Relaxed structures from a DFT study of these cases:
- the B-C pair (interstitial B and interstitial C) in Cu (Fm-3m); 108-site supercell
- interstitial B in Cu (Fm-3m); 108-site supercell
- interstitial C in Cu (Fm-3m); 108-site supercell

They can include metastable forms, forms that only their symmetry keeps from distorting, and reference structures, such as a clean host or a free molecule. Many lattices were held, and may come from another functional. Learned potentials proposed many of the starting structures, and made any amorphous part.

A supercell with interstitial B and interstitial C (1 B, 1 C and 108 Cu atoms), relaxed in r2SCAN:
110
Lattice="0 0 10.7158 10.7158 0 0 0 10.7158 0" pbc="T T T"
Cu 6.972 3.572 0.002
Cu 2.05 3.572 1.731
Cu 10.714 1.623 1.784
Cu 3.62 1.731 1.794
Cu 7.109 1.751 1.81
Cu 5.318 3.572 1.81
Cu 3.62 5.413 1.794
Cu 7.109 5.393 1.81
Cu 10.714 5.52 1.784
Cu 1.817 7.176 1.792
Cu 5.36 7.17 1.796
Cu 8.904 7.198 1.805
Cu 0.013 8.93 1.799
Cu 3.586 8.93 1.797
Cu 7.121 8.93 1.803
Cu 1.817 10.684 1.792
Cu 5.36 10.69 1.796
Cu 8.904 10.661 1.805
B 0.162 3.572 1.948
Cu 8.865 3.572 1.873
Cu 1.778 1.806 3.564
Cu 5.356 1.766 3.592
Cu 8.915 1.754 3.612
Cu 3.606 3.572 3.609
Cu 7.11 3.572 3.61
Cu 1.778 5.338 3.564
Cu 5.356 5.378 3.592
Cu 8.915 5.39 3.612
Cu 3.567 7.148 3.582
Cu 0.006 7.176 3.603
Cu 7.133 7.161 3.589
Cu 1.801 8.93 3.587
Cu 5.345 8.93 3.589
Cu 8.921 8.93 3.596
Cu 0.006 10.684 3.603
Cu 3.567 10.712 3.582
Cu 7.133 10.699 3.589
Cu 10.661 3.572 3.836
Cu 0.008 1.731 5.406
Cu 3.57 1.775 5.356
Cu 7.122 1.761 5.367
Cu 1.824 3.572 5.392
Cu 5.35 3.572 5.37
Cu 8.869 3.572 5.432
Cu 0.008 5.413 5.406
Cu 3.57 5.369 5.356
Cu 7.122 5.383 5.367
Cu 1.797 7.148 5.353
Cu 5.344 7.157 5.36
Cu 8.922 7.167 5.367
Cu 0.011 8.93 5.372
Cu 3.569 8.93 5.355
Cu 7.126 8.93 5.363
Cu 1.797 10.712 5.353
Cu 5.344 10.702 5.36
Cu 8.922 10.693 5.367
Cu 8.915 1.742 7.124
Cu 1.806 1.766 7.142
Cu 5.346 1.765 7.132
Cu 0.024 3.572 7.104
Cu 3.584 3.572 7.136
Cu 7.099 3.572 7.128
Cu 1.806 5.378 7.142
Cu 5.346 5.378 7.132
Cu 8.915 5.402 7.124
Cu 0.01 7.17 7.146
Cu 3.574 7.157 7.13
Cu 7.128 7.164 7.136
Cu 1.803 8.93 7.131
Cu 5.344 8.93 7.13
Cu 8.922 8.93 7.134
Cu 0.01 10.69 7.146
Cu 3.574 10.702 7.13
Cu 7.128 10.696 7.136
Cu 8.932 3.572 8.758
Cu 0.024 1.751 8.895
Cu 3.581 1.761 8.908
Cu 7.118 1.755 8.904
Cu 1.824 3.572 8.896
Cu 5.342 3.572 8.885
Cu 0.024 5.393 8.895
Cu 3.581 5.383 8.908
Cu 7.118 5.389 8.904
Cu 1.803 7.161 8.919
Cu 5.35 7.164 8.914
Cu 8.924 7.178 8.904
Cu 0.017 8.93 8.907
Cu 3.577 8.93 8.912
Cu 7.124 8.93 8.91
Cu 1.803 10.699 8.919
Cu 5.35 10.696 8.914
Cu 8.924 10.682 8.904
C 8.849 3.572 10.635
Cu 5.338 1.742 10.701
Cu 8.919 1.658 10.705
Cu 1.826 1.754 10.7
Cu 0.087 3.572 10.651
Cu 3.647 3.572 10.655
Cu 1.826 5.39 10.7
Cu 5.338 5.402 10.701
Cu 8.919 5.486 10.705
Cu 0.019 7.198 10.69
Cu 3.581 7.167 10.708
Cu 7.118 7.178 10.71
Cu 1.81 8.93 10.707
Cu 5.348 8.93 10.708
Cu 8.917 8.93 10.703
Cu 0.019 10.661 10.69
Cu 3.581 10.693 10.708
Cu 7.118 10.682 10.71

A supercell with interstitial B and interstitial C (1 B, 1 C and 108 Cu atoms), relaxed in r2SCAN:
110
Lattice="0 0 10.7158 10.7158 0 0 0 10.7158 0" pbc="T T T"
Cu 0 1.479 1.786
Cu 3.616 1.771 1.786
Cu 7.1 1.771 1.786
B 0 3.387 1.786
Cu 1.944 3.569 1.786
Cu 5.358 3.568 1.786
Cu 8.772 3.569 1.786
Cu 0 5.346 1.786
Cu 3.625 5.368 1.786
Cu 7.091 5.368 1.786
Cu 1.909 7.164 1.786
Cu 5.358 7.152 1.786
Cu 8.807 7.164 1.786
C 0 7.259 1.786
Cu 3.618 8.94 1.786
Cu 7.098 8.94 1.786
Cu 0 9.143 1.786
Cu 1.882 10.7 1.786
Cu 5.358 10.715 1.786
Cu 8.834 10.7 1.786
Cu 3.593 0.004 3.592
Cu 7.122 0.004 3.592
Cu 1.801 1.779 3.587
Cu 5.358 1.78 3.594
Cu 8.915 1.779 3.587
Cu 3.606 3.569 3.603
Cu 7.11 3.569 3.603
Cu 1.82 5.352 3.606
Cu 5.358 5.359 3.598
Cu 8.896 5.352 3.606
Cu 3.6 7.147 3.598
Cu 7.116 7.147 3.598
Cu 5.358 8.938 3.596
Cu 1.822 8.951 3.608
Cu 8.893 8.951 3.608
Cu 0 3.569 3.73
Cu 0 7.164 3.695
Cu 0 10.7 3.668
Cu 1.806 0.004 5.379
Cu 5.358 0.002 5.374
Cu 8.909 0.004 5.379
Cu 0 1.771 5.402
Cu 3.583 1.784 5.369
Cu 7.133 1.784 5.369
Cu 1.817 3.569 5.392
Cu 5.358 3.566 5.378
Cu 8.899 3.569 5.392
Cu 0 5.368 5.411
Cu 3.588 5.358 5.374
Cu 7.128 5.358 5.374
Cu 1.812 7.147 5.386
Cu 5.358 7.147 5.374
Cu 8.904 7.147 5.386
Cu 0 8.94 5.404
Cu 3.588 8.933 5.374
Cu 7.128 8.933 5.374
Cu 3.588 0.002 7.144
Cu 7.128 0.002 7.144
Cu 1.808 1.78 7.144
Cu 5.358 1.779 7.144
Cu 8.908 1.78 7.144
Cu 0 3.568 7.144
Cu 3.592 3.566 7.144
Cu 7.124 3.566 7.144
Cu 1.812 5.359 7.144
Cu 5.358 5.358 7.144
Cu 8.904 5.359 7.144
Cu 3.588 7.147 7.144
Cu 7.128 7.147 7.144
Cu 0 7.152 7.144
Cu 1.81 8.938 7.144
Cu 5.358 8.935 7.144
Cu 8.906 8.938 7.144
Cu 0 10.715 7.144
Cu 1.806 0.004 8.908
Cu 5.358 0.002 8.914
Cu 8.909 0.004 8.908
Cu 0 1.771 8.886
Cu 3.583 1.784 8.919
Cu 7.133 1.784 8.919
Cu 1.817 3.569 8.896
Cu 5.358 3.566 8.91
Cu 8.899 3.569 8.896
Cu 0 5.368 8.877
Cu 3.588 5.358 8.914
Cu 7.128 5.358 8.914
Cu 1.812 7.147 8.902
Cu 5.358 7.147 8.913
Cu 8.904 7.147 8.902
Cu 0 8.94 8.884
Cu 3.588 8.933 8.914
Cu 7.128 8.933 8.914
Cu 0 3.569 10.558
Cu 0 7.164 10.593
Cu 0 10.7 10.62
Cu 3.593 0.004 10.695
Cu 7.122 0.004 10.695
Cu 1.801 1.779 10.701
Cu 5.358 1.78 10.694
Cu 8.915 1.779 10.701
Cu 3.606 3.569 10.685
Cu 7.11 3.569 10.685
Cu 1.82 5.352 10.682
Cu 5.358 5.359 10.69
Cu 8.896 5.352 10.682
Cu 3.6 7.147 10.69
Cu 7.116 7.147 10.69
Cu 5.358 8.938 10.692
Cu 1.822 8.951 10.679
Cu 8.893 8.951 10.679

A supercell with interstitial B and interstitial C (1 B, 1 C and 108 Cu atoms), relaxed in r2SCAN:
110
Lattice="0 0 10.7158 10.7158 0 0 0 10.7158 0" pbc="T T T"
Cu 1.816 10.677 1.661
Cu 10.686 1.629 1.756
Cu 3.627 1.781 1.76
Cu 7.116 1.772 1.774
B 0.014 3.57 1.8
Cu 1.956 3.609 1.758
Cu 5.368 3.581 1.779
Cu 8.784 3.58 1.783
Cu 3.622 5.391 1.77
Cu 7.116 5.383 1.779
Cu 10.702 5.514 1.773
Cu 1.815 7.149 1.763
Cu 5.37 7.151 1.778
Cu 8.891 7.167 1.777
Cu 3.608 8.907 1.762
Cu 7.126 8.918 1.772
Cu 10.692 8.899 1.762
Cu 5.382 10.702 1.766
Cu 8.878 10.679 1.768
C 1.783 0.006 3.569
Cu 5.384 1.794 3.585
Cu 8.895 1.794 3.586
Cu 1.787 1.915 3.573
Cu 3.621 3.6 3.597
Cu 7.118 3.583 3.597
Cu 1.798 5.376 3.584
Cu 5.372 5.37 3.586
Cu 8.906 5.372 3.586
Cu 3.6 7.124 3.58
Cu 7.136 7.138 3.58
Cu 10.693 7.149 3.601
Cu 1.798 8.812 3.584
Cu 5.382 8.91 3.581
Cu 8.887 8.905 3.588
Cu 3.69 10.709 3.574
Cu 7.137 10.71 3.58
Cu 10.591 10.677 3.602
Cu 10.688 3.609 3.741
Cu 3.596 1.801 5.382
Cu 7.137 1.792 5.378
Cu 10.69 1.781 5.413
Cu 1.811 3.6 5.407
Cu 5.366 3.579 5.378
Cu 8.892 3.581 5.401
Cu 3.592 5.365 5.378
Cu 7.137 5.364 5.374
Cu 10.7 5.391 5.408
Cu 1.794 7.124 5.386
Cu 5.365 7.142 5.371
Cu 8.909 7.142 5.375
Cu 3.599 8.911 5.385
Cu 7.134 8.917 5.378
Cu 10.692 8.907 5.394
Cu 5.379 10.712 5.382
Cu 8.894 10.709 5.387
Cu 1.788 10.709 5.476
Cu 1.799 1.794 7.17
Cu 5.365 1.783 7.151
Cu 8.908 1.78 7.155
Cu 3.592 3.579 7.152
Cu 7.129 3.579 7.154
Cu 10.709 3.581 7.154
Cu 1.8 5.37 7.158
Cu 5.365 5.367 7.151
Cu 8.909 5.37 7.155
Cu 3.585 7.142 7.151
Cu 7.136 7.143 7.152
Cu 10.708 7.151 7.155
Cu 1.795 8.91 7.168
Cu 5.365 8.925 7.151
Cu 8.909 8.924 7.153
Cu 3.596 10.712 7.165
Cu 7.136 10.71 7.155
Cu 10.696 10.702 7.168
Cu 3.592 1.792 8.923
Cu 7.138 1.786 8.924
Cu 10.704 1.772 8.902
Cu 1.811 3.583 8.904
Cu 5.368 3.579 8.915
Cu 8.9 3.578 8.905
Cu 3.588 5.364 8.923
Cu 7.139 5.363 8.925
Cu 10.709 5.383 8.902
Cu 1.794 7.138 8.921
Cu 5.366 7.143 8.922
Cu 8.914 7.142 8.924
Cu 3.592 8.917 8.92
Cu 7.137 8.922 8.923
Cu 10.702 8.918 8.912
Cu 1.794 10.71 8.922
Cu 5.369 10.71 8.922
Cu 8.912 10.71 8.923
Cu 10.713 3.58 10.57
Cu 1.8 1.794 10.681
Cu 5.369 1.78 10.694
Cu 8.91 1.779 10.696
Cu 3.615 3.581 10.677
Cu 7.119 3.578 10.686
Cu 1.8 5.372 10.692
Cu 5.369 5.37 10.695
Cu 8.912 5.365 10.698
Cu 3.589 7.142 10.695
Cu 7.138 7.142 10.7
Cu 10.707 7.167 10.677
Cu 1.802 8.905 10.673
Cu 5.367 8.924 10.695
Cu 8.906 8.923 10.692
Cu 3.601 10.709 10.68
Cu 7.138 10.71 10.698
Cu 10.698 10.679 10.664

A supercell with interstitial B and interstitial C (1 B, 1 C and 108 Cu atoms), relaxed in r2SCAN:
110
Lattice="0 0 10.7158 10.7158 0 0 0 10.7158 0" pbc="T T T"
Cu 0.038 3.572 0.045
Cu 7.158 3.572 0.009
Cu 2.199 3.572 1.437
Cu 10.676 1.617 1.746
Cu 3.652 1.69 1.75
Cu 3.652 5.454 1.75
Cu 10.676 5.526 1.746
Cu 7.15 1.788 1.787
Cu 5.346 3.572 1.776
Cu 8.975 3.572 1.824
Cu 7.15 5.356 1.787
Cu 1.807 7.206 1.758
Cu 5.393 7.166 1.78
Cu 8.89 7.186 1.782
Cu 3.607 8.93 1.771
Cu 7.133 8.93 1.782
Cu 10.701 8.93 1.772
Cu 1.807 10.654 1.758
Cu 5.393 10.693 1.78
Cu 8.89 10.674 1.782
B 0.365 3.572 2.151
C 1.471 3.572 3.257
Cu 1.787 1.652 3.573
Cu 8.874 1.709 3.606
Cu 5.356 1.786 3.574
Cu 3.553 3.572 3.553
Cu 7.156 3.572 3.581
Cu 5.356 5.358 3.574
Cu 8.874 5.434 3.606
Cu 1.787 5.492 3.573
Cu 3.594 7.175 3.574
Cu 7.115 7.159 3.583
Cu 10.688 7.206 3.593
Cu 1.792 8.93 3.578
Cu 5.363 8.93 3.58
Cu 8.892 8.93 3.59
Cu 3.594 10.684 3.574
Cu 7.115 10.701 3.583
Cu 10.688 10.654 3.593
Cu 10.367 3.572 3.985
Cu 1.767 3.572 5.339
Cu 10.68 1.69 5.438
Cu 3.576 1.768 5.362
Cu 7.111 1.758 5.381
Cu 5.347 3.572 5.351
Cu 3.576 5.376 5.362
Cu 7.111 5.386 5.381
Cu 10.68 5.454 5.438
Cu 1.788 7.175 5.38
Cu 5.349 7.152 5.363
Cu 8.901 7.175 5.387
Cu 3.582 8.93 5.368
Cu 7.122 8.93 5.375
Cu 10.701 8.93 5.393
Cu 1.788 10.684 5.38
Cu 5.349 10.707 5.363
Cu 8.901 10.685 5.387
Cu 8.751 3.572 5.533
Cu 1.788 1.786 7.142
Cu 5.352 1.774 7.138
Cu 3.565 3.572 7.132
Cu 10.706 3.572 7.132
Cu 1.788 5.358 7.142
Cu 5.352 5.37 7.138
Cu 3.577 7.152 7.135
Cu 1.794 8.93 7.149
Cu 5.357 8.93 7.143
Cu 3.577 10.707 7.135
Cu 8.906 1.758 7.183
Cu 7.095 3.572 7.192
Cu 8.906 5.386 7.183
Cu 7.129 7.155 7.155
Cu 10.71 7.166 7.179
Cu 8.911 8.93 7.163
Cu 7.129 10.704 7.155
Cu 10.71 10.693 7.179
Cu 0.001 1.788 8.936
Cu 3.595 1.758 8.897
Cu 7.147 1.775 8.933
Cu 1.795 3.572 8.942
Cu 5.406 3.572 8.881
Cu 8.939 3.572 8.944
Cu 0.001 5.356 8.936
Cu 3.595 5.386 8.897
Cu 7.147 5.369 8.933
Cu 1.797 7.159 8.901
Cu 5.369 7.155 8.915
Cu 8.921 7.154 8.934
Cu 3.589 8.93 8.908
Cu 7.138 8.93 8.924
Cu 10.712 8.93 8.919
Cu 1.797 10.701 8.901
Cu 5.369 10.704 8.915
Cu 8.921 10.705 8.934
Cu 3.747 3.572 10.537
Cu 1.82 1.709 10.66
Cu 5.397 1.758 10.692
Cu 8.919 1.769 10.705
Cu 1.82 5.434 10.66
Cu 5.397 5.386 10.692
Cu 8.919 5.375 10.705
Cu 3.601 7.175 10.687
Cu 7.148 7.154 10.707
Cu 10.712 7.186 10.676
Cu 1.804 8.93 10.678
Cu 5.377 8.93 10.697
Cu 8.913 8.93 10.699
Cu 3.601 10.685 10.687
Cu 7.148 10.705 10.707
Cu 10.712 10.674 10.676
